Relaxed structures: Fm-3m TiN(100) on I-42d AgGaS2(101)

4 cells of TiN(100) on 1 of AgGaS2(101), with [01-1] along [010]; the film is strained by −1.4% and −4.2% in the plane and +1.1% along its normal. The learned potential PET-MAD placed the film on the substrate, for up to three pairs of terminations. DFT then relaxed up to 6 Å on each side of the interface, with the rest of the substrate held and the rest of the film rigid, and the same atoms of each slab alone.

The interface (10 Ag, 10 Ga, 24 N, 20 S and 24 Ti atoms), relaxed in r2SCAN+rVV10:
88
Lattice="5.7346 0 0 2.8673 5.9002 0 0 0 50.4" pbc="T T F"
S 6.604 5.686 6.908
Ag 2.686 4.28 7.369
Ag 5.454 1.109 8.152
S 4.417 3.369 8.682
Ga 5.815 5.209 8.946
S 1.679 1.091 9.673
Ga 2.863 2.936 10.326
S 7.161 4.65 10.743
Ag 5.754 0.664 11.547
S 4.084 2.476 12.19
Ag 5.735 4.3 12.816
S 1.434 0.329 13.633
Ga 2.867 2.046 14.069
S 7.386 3.87 14.696
Ga 2.867 5.693 15.322
S 4.301 1.511 15.759
Ag 5.735 3.44 16.575
S 4.084 5.263 17.202
Ag 2.867 1.186 17.828
S 7.168 3.115 18.645
Ga 2.867 4.833 19.081
S 4.518 0.756 19.708
Ga 5.735 2.58 20.334
S 4.301 4.298 20.771
Ag 2.867 0.326 21.587
S 1.216 2.15 22.214
Ag 2.867 3.973 22.84
S 4.301 0.002 23.657
Ga 5.735 1.72 24.093
S 4.518 3.543 24.72
Ga 5.735 5.367 25.346
S 1.464 1.2 25.789
Ag 2.95 3.127 26.704
S 6.93 4.907 27.195
Ag 5.995 0.549 27.901
S 4.49 2.496 28.637
Ga 5.732 4.348 29.053
S 1.695 0.202 29.974
Ga 2.981 2.066 30.291
S 7.541 4.003 30.328
N 3.259 1.987 32.261
Ti 1.753 0.482 32.797
N 6.072 1.99 32.762
Ti 1.735 3.509 32.789
N 6.054 4.943 32.796
N 3.207 4.95 32.806
Ti 4.649 0.507 32.88
Ti 4.638 3.473 32.891
N 1.777 0.52 34.868
N 4.63 0.528 34.876
Ti 6.088 1.994 34.921
N 1.776 3.468 34.883
N 4.629 3.46 34.885
Ti 6.07 4.924 34.925
Ti 3.202 4.96 34.926
Ti 3.19 1.996 34.993
Ti 1.763 0.521 36.994
Ti 4.642 0.517 36.992
N 3.203 1.994 37.05
Ti 1.763 3.466 36.998
Ti 4.641 3.471 36.995
N 6.068 1.994 37.063
N 3.202 4.939 37.071
N 6.071 4.949 37.07
N 1.769 0.518 39.158
N 4.637 0.518 39.158
Ti 3.202 1.995 39.19
Ti 6.07 1.995 39.19
N 1.769 3.468 39.158
N 4.637 3.468 39.158
Ti 3.202 4.945 39.19
Ti 6.07 4.945 39.19
Ti 1.766 0.517 41.284
Ti 4.633 0.517 41.284
N 3.201 1.993 41.307
N 6.069 1.993 41.307
Ti 1.766 3.468 41.284
Ti 4.633 3.468 41.284
N 3.201 4.943 41.307
N 6.069 4.943 41.307
Ti 3.201 1.992 43.315
Ti 6.069 1.992 43.315
Ti 3.201 4.942 43.315
Ti 6.069 4.942 43.315
N 1.768 0.519 43.53
N 4.636 0.519 43.53
N 1.768 3.469 43.53
N 4.636 3.469 43.53

The strained slab of Fm-3m TiN(100) alone (24 N and 24 Ti atoms), relaxed in r2SCAN+rVV10:
48
Lattice="5.7346 0 0 2.8673 5.9002 0 0 0 24" pbc="T T F"
N 3.198 1.992 6.603
N 6.065 1.992 6.603
N 3.198 4.942 6.603
N 6.065 4.942 6.603
Ti 1.764 0.517 6.802
Ti 4.631 0.517 6.802
Ti 1.764 3.467 6.802
Ti 4.631 3.467 6.802
N 1.764 0.517 8.787
N 4.631 0.517 8.787
Ti 3.198 1.992 8.841
Ti 6.065 1.992 8.841
N 1.764 3.467 8.787
N 4.631 3.467 8.787
Ti 3.198 4.942 8.841
Ti 6.065 4.942 8.841
Ti 1.764 0.517 10.893
Ti 4.631 0.517 10.893
Ti 1.764 3.467 10.893
Ti 4.631 3.467 10.893
N 3.197 1.992 10.965
N 6.065 1.992 10.965
N 3.198 4.942 10.965
N 6.065 4.942 10.965
N 1.765 0.516 13.054
N 4.632 0.516 13.054
Ti 3.198 1.993 13.086
Ti 6.065 1.993 13.086
N 1.765 3.467 13.054
N 4.632 3.467 13.054
Ti 3.198 4.943 13.086
Ti 6.065 4.943 13.086
Ti 1.761 0.516 15.181
Ti 4.628 0.516 15.181
N 3.197 1.991 15.204
N 6.064 1.991 15.204
Ti 1.761 3.466 15.181
Ti 4.628 3.466 15.181
N 3.197 4.941 15.204
N 6.064 4.941 15.204
Ti 3.197 1.99 17.212
Ti 6.064 1.99 17.212
Ti 3.197 4.94 17.212
Ti 6.064 4.94 17.212
N 1.763 0.517 17.426
N 4.631 0.517 17.426
N 1.763 3.467 17.426
N 4.631 3.467 17.426

The interface (10 Ag, 10 Ga, 24 N, 20 S and 24 Ti atoms), relaxed in r2SCAN+rVV10:
88
Lattice="5.7346 0 0 2.8673 5.9002 0 0 0 50.4" pbc="T T F"
S 4.384 3.413 6.82
S 1.589 1.16 7.616
Ga 5.394 5.062 7.831
Ga 2.873 2.864 8.386
S 7.289 4.713 8.946
Ag 5.861 0.816 9.655
S 4.058 2.475 10.325
Ag 5.728 4.291 10.919
S 1.434 0.329 11.773
Ga 2.867 2.046 12.21
S 7.386 3.87 12.836
Ga 2.867 5.693 13.462
S 4.301 1.511 13.899
Ag 5.735 3.44 14.715
S 4.084 5.263 15.342
Ag 2.867 1.186 15.968
S 7.168 3.115 16.785
Ga 2.867 4.833 17.221
S 4.518 0.756 17.848
Ga 5.735 2.58 18.474
S 4.301 4.298 18.911
Ag 2.867 0.326 19.727
S 1.216 2.15 20.354
Ag 2.867 3.973 20.98
S 4.301 0.002 21.797
Ga 5.735 1.72 22.233
S 4.518 3.543 22.86
Ga 5.735 5.367 23.486
S 1.434 1.184 23.923
Ag 2.867 3.113 24.739
S 6.951 4.937 25.366
Ag 5.795 0.814 26.026
S 4.316 2.746 26.782
Ga 5.761 4.455 27.239
S 1.657 0.363 27.929
Ga 2.917 2.189 28.507
S 7.258 3.973 28.915
Ag 3.102 5.806 30.044
S 4.16 1.709 30.318
Ag 5.224 4.072 30.401
Ti 3.887 2.059 32.8
N 2.464 3.547 32.801
N 5.352 3.547 32.832
N 2.467 0.6 32.854
N 5.345 0.598 32.851
Ti 1.036 2.07 32.943
Ti 3.905 5.023 32.859
Ti 6.783 5.04 32.895
N 1.039 2.077 34.942
N 3.907 2.071 34.937
N 3.907 5.025 34.92
N 6.775 5.019 34.923
Ti 2.475 0.596 34.984
Ti 5.339 0.594 34.986
Ti 2.487 3.548 34.979
Ti 5.327 3.553 34.985
N 2.473 0.598 37.122
N 5.341 0.599 37.123
Ti 1.04 2.075 37.051
Ti 3.907 2.072 37.067
N 2.474 3.547 37.12
N 5.34 3.546 37.119
Ti 3.908 5.019 37.07
Ti 6.774 5.024 37.059
Ti 2.474 0.598 39.248
Ti 5.341 0.598 39.248
N 1.041 2.072 39.216
N 3.908 2.072 39.216
Ti 2.474 3.548 39.248
Ti 5.341 3.548 39.248
N 3.908 5.022 39.216
N 6.775 5.022 39.216
Ti 1.037 2.071 41.342
Ti 3.905 2.071 41.342
Ti 3.905 5.021 41.342
Ti 6.772 5.021 41.342
N 2.473 0.596 41.365
N 5.34 0.596 41.365
N 2.473 3.546 41.365
N 5.34 3.546 41.365
Ti 2.473 0.596 43.373
Ti 5.34 0.596 43.373
Ti 2.473 3.546 43.373
Ti 5.34 3.546 43.373
N 1.04 2.072 43.588
N 3.907 2.072 43.588
N 3.907 5.023 43.588
N 6.774 5.023 43.588
